Relaxed surfaces of Gd4Al2O9 (P21/c)

Miller indices refer to the conventional cell with roughly a = 7.5 Å, b = 10.6 Å, c = 11.2 Å, beta = 108.9°. A slab's termination, or an adsorbate's site, needn't be the most stable one. Unless it was free, the lattice is the bulk crystal's, which may come from another functional.

A (011) slab (8 Al, 16 Gd and 36 O atoms), relaxed in r2SCAN with the first 30 atoms held:
60
Lattice="7.5237 0 0 3.639 15.0172 0 0 0 22.8744" pbc="T T F"
Gd 8.463 14.289 9.802
Al 4.491 8.04 9.933
Gd 6.607 11.032 9.874
Al 8.708 7.966 10.036
Gd 2.771 10.838 9.999
Gd 4.622 14.236 10.075
O 2.838 8.466 10.362
O 6.676 4.545 10.599
O 4.633 12.028 10.58
O 2.814 4.641 10.701
O 8.496 12.13 10.676
Gd 2.934 2.347 10.985
O 3.12 0.023 11.179
Gd 6.621 2.221 11.179
O 10.029 14.866 11.301
O 5.018 7.722 11.574
Gd 4.787 5.35 11.695
O 8.289 7.548 11.696
Gd 8.475 5.225 11.889
O 1.071 2.93 12.174
O 6.552 10.458 12.199
O 4.732 3.026 12.275
O 2.891 10.56 12.295
O 4.686 14.122 12.513
Gd 2.902 8.352 12.799
Al 6.339 14.622 12.839
Gd 4.753 11.75 12.875
Al 10.556 14.548 12.941
Gd 8.441 11.557 13.001
Gd 6.584 8.299 13.072
O 5.001 4.205 7.612
O 8.113 4.041 7.731
O 2.856 2.738 8.234
Al 4.56 2.699 8.194
Al 1.157 2.572 8.303
Gd 2.826 5.253 8.553
Gd 6.621 5.466 8.573
O 10.395 13.927 8.796
O 6.509 13.401 9.034
O 8.599 6.482 9.064
O 4.603 6.399 9.219
O 4.984 9.497 9.178
O 8.198 9.482 9.377
O 5.02 1.867 9.577
O 0.832 1.727 9.717
O 3.054 5.845 13.158
O 6.387 5.705 13.298
O 6.849 13.106 13.497
O 6.805 1.172 13.656
O 10.063 13.092 13.696
O 2.809 1.089 13.81
O 8.538 9.188 13.839
O 4.653 8.663 14.079
Gd 4.787 2.104 14.301
Gd 1.059 2.318 14.321
O 8.552 4.833 14.637
Al 2.727 4.999 14.57
Al 6.848 4.871 14.68
O 3.292 3.529 15.143
O 6.406 3.366 15.262

A (011) slab with OH added as an adsorbate (8 Al, 16 Gd, 1 H and 37 O atoms, net moment 1 μB), relaxed in r2SCAN with the first 33 atoms held:
62
Lattice="7.5237 0 0 3.639 15.0172 0 0 0 22.8744" pbc="T T F"
O 5.001 4.205 6.362
O 8.113 4.041 6.481
Al 4.56 2.699 6.944
O 2.856 2.738 6.984
Al 1.157 2.572 7.053
Gd 2.826 5.253 7.303
Gd 6.621 5.466 7.323
O 10.395 13.927 7.546
O 8.599 6.482 7.814
O 6.509 13.401 7.784
O 4.984 9.497 7.928
O 4.603 6.399 7.969
O 8.198 9.482 8.127
O 5.02 1.867 8.327
O 0.832 1.727 8.467
Gd 6.607 11.032 8.624
Gd 8.463 14.289 8.552
Al 4.491 8.04 8.683
Gd 2.771 10.838 8.749
Al 8.708 7.966 8.786
Gd 4.622 14.236 8.825
O 2.838 8.466 9.112
O 6.676 4.545 9.349
O 4.633 12.028 9.33
O 8.496 12.13 9.426
O 2.814 4.641 9.451
Gd 2.934 2.347 9.735
O 3.12 0.023 9.929
Gd 6.621 2.221 9.929
O 10.029 14.866 10.051
O 5.018 7.722 10.324
Gd 4.787 5.35 10.445
O 8.289 7.548 10.446
Gd 8.394 5.369 10.778
O 6.556 10.488 10.793
O 2.865 10.595 10.84
O 1.075 2.968 11.02
O 4.712 2.986 11.001
O 4.681 14.211 11.231
Gd 2.904 8.575 11.642
Gd 4.731 11.67 11.631
Al 6.344 14.535 11.613
Gd 8.473 11.566 11.718
Al 10.547 14.452 11.689
O 6.421 5.672 11.942
Gd 6.551 8.57 11.862
O 3.153 6.031 12.014
O 6.806 12.989 12.214
O 6.751 1.048 12.435
O 10.146 12.944 12.391
O 2.846 1.003 12.579
O 8.54 9.408 12.577
O 4.676 9.528 12.61
Gd 4.8 2.137 13.065
Gd 1.004 2.364 13.094
O 8.546 4.935 13.275
Al 2.72 5.023 13.302
Al 6.789 5.078 13.551
O 6.504 3.377 13.825
O 3.233 3.522 13.857
O 6.172 6.304 14.596
H 6.251 6.328 15.547

A (011) slab with OH added as an adsorbate (8 Al, 16 Gd, 1 H and 37 O atoms, net moment 0.6 μB), relaxed in r2SCAN with the first 33 atoms held:
62
Lattice="7.5237 0 0 3.639 15.0172 0 0 0 22.8744" pbc="T T F"
O 5.001 4.205 6.362
O 8.113 4.041 6.481
Al 4.56 2.699 6.944
O 2.856 2.738 6.984
Al 1.157 2.572 7.053
Gd 2.826 5.253 7.303
Gd 6.621 5.466 7.323
O 10.395 13.927 7.546
O 8.599 6.482 7.814
O 6.509 13.401 7.784
O 4.984 9.497 7.928
O 4.603 6.399 7.969
O 8.198 9.482 8.127
O 5.02 1.867 8.327
O 0.832 1.727 8.467
Gd 6.607 11.032 8.624
Gd 8.463 14.289 8.552
Al 4.491 8.04 8.683
Gd 2.771 10.838 8.749
Al 8.708 7.966 8.786
Gd 4.622 14.236 8.825
O 2.838 8.466 9.112
O 6.676 4.545 9.349
O 4.633 12.028 9.33
O 8.496 12.13 9.426
O 2.814 4.641 9.451
Gd 2.934 2.347 9.735
O 3.12 0.023 9.929
Gd 6.621 2.221 9.929
O 10.029 14.866 10.051
O 5.018 7.722 10.324
Gd 4.787 5.35 10.445
O 8.289 7.548 10.446
Gd 8.488 5.321 10.711
O 1.048 2.754 10.825
O 6.572 10.489 10.778
O 2.848 10.597 10.836
O 4.709 3.126 10.994
Gd 2.879 8.549 11.639
O 4.675 14.789 11.573
Gd 4.724 11.601 11.671
Gd 8.469 11.586 11.709
Al 10.478 14.539 11.718
Al 6.41 14.652 11.669
Gd 6.588 8.551 11.813
O 3.024 6.174 11.988
O 6.726 13.015 12.128
O 6.599 5.739 12.165
O 10.226 12.947 12.31
O 6.461 1.126 12.395
O 3.086 1.119 12.639
O 8.528 9.438 12.593
O 4.693 9.522 12.602
O 1.328 4.274 12.735
Gd 0.949 1.994 12.881
Gd 4.814 2.539 13.193
Al 2.623 5.24 13.417
Al 7.362 4.893 13.5
O 6.793 3.355 14.014
O 3.773 4.209 14.092
O 8.642 5.958 14.397
H 8.566 6.72 14.974

A (011) slab (8 Al, 16 Gd and 36 O atoms), relaxed in r2SCAN with the first 33 atoms held:
60
Lattice="7.5237 0 0 3.639 15.0172 0 0 0 22.8744" pbc="T T F"
O 5.001 4.205 6.362
O 8.113 4.041 6.481
Al 4.56 2.699 6.944
O 2.856 2.738 6.984
Al 1.157 2.572 7.053
Gd 2.826 5.253 7.303
Gd 6.621 5.466 7.323
O 10.395 13.927 7.546
O 8.599 6.482 7.814
O 6.509 13.401 7.784
O 4.984 9.497 7.928
O 4.603 6.399 7.969
O 8.198 9.482 8.127
O 5.02 1.867 8.327
O 0.832 1.727 8.467
Gd 6.607 11.032 8.624
Gd 8.463 14.289 8.552
Al 4.491 8.04 8.683
Gd 2.771 10.838 8.749
Al 8.708 7.966 8.786
Gd 4.622 14.236 8.825
O 2.838 8.466 9.112
O 6.676 4.545 9.349
O 4.633 12.028 9.33
O 8.496 12.13 9.426
O 2.814 4.641 9.451
Gd 2.934 2.347 9.735
O 3.12 0.023 9.929
Gd 6.621 2.221 9.929
O 10.029 14.866 10.051
O 5.018 7.722 10.324
Gd 4.787 5.35 10.445
O 8.289 7.548 10.446
Gd 8.457 5.376 10.574
O 6.566 10.474 10.798
O 2.846 10.555 10.851
O 4.712 3.071 10.988
O 1.074 3.028 11.116
Al 6.408 14.584 11.62
O 4.683 14.948 11.635
Gd 2.853 8.573 11.677
Gd 4.717 11.556 11.654
Gd 8.469 11.584 11.666
Al 10.491 14.532 11.706
Gd 6.585 8.599 11.827
O 6.487 5.64 12.05
O 3.005 5.893 11.988
O 6.651 12.959 12.105
O 10.281 12.937 12.284
O 6.462 1.07 12.486
O 4.675 9.472 12.634
O 8.532 9.45 12.576
O 3.168 0.948 12.665
Gd 1.067 1.874 12.974
Gd 4.781 2.358 13.105
Al 2.477 5.087 13.401
Al 7.097 4.956 13.49
O 2.888 3.496 13.778
O 6.741 3.369 13.918
O 8.533 5.704 13.989
